Relaxed surfaces of PtPSCl (Pc)

Miller indices refer to the conventional cell with roughly a = 5.8 Å, b = 5.7 Å, c = 5.7 Å, beta = 101.4°. A slab's termination, or an adsorbate's site, needn't be the most stable one. Unless it was free, the lattice is the bulk crystal's, which may come from another functional.

A (100) slab (6 Cl, 6 P, 6 Pt and 6 S atoms), relaxed in r2SCAN with the first 8 atoms held:
24
Lattice="5.5718 0 0 0 5.6458 0 0 0 29.1917" pbc="T T F"
S 2.008 2.142 13.073
S 3.564 4.965 13.073
Pt 4.206 2.773 13.687
Pt 1.366 5.596 13.687
P 4.83 0.649 14.136
P 0.741 3.472 14.136
Cl 4.377 0.307 16.119
Cl 1.195 3.13 16.119
S 3.562 1.228 7.106
S 2.01 4.05 7.106
Pt 1.366 1.861 7.72
Pt 4.206 4.683 7.72
P 4.831 2.559 8.165
P 0.741 5.382 8.165
Cl 4.374 2.218 10.145
Cl 1.198 5.04 10.145
S 2.007 0.267 19.036
S 3.564 3.09 19.036
Pt 4.207 0.898 19.654
Pt 1.365 3.721 19.654
P 0.743 1.596 20.102
P 4.829 4.418 20.102
Cl 1.209 1.244 22.074
Cl 4.363 4.067 22.074
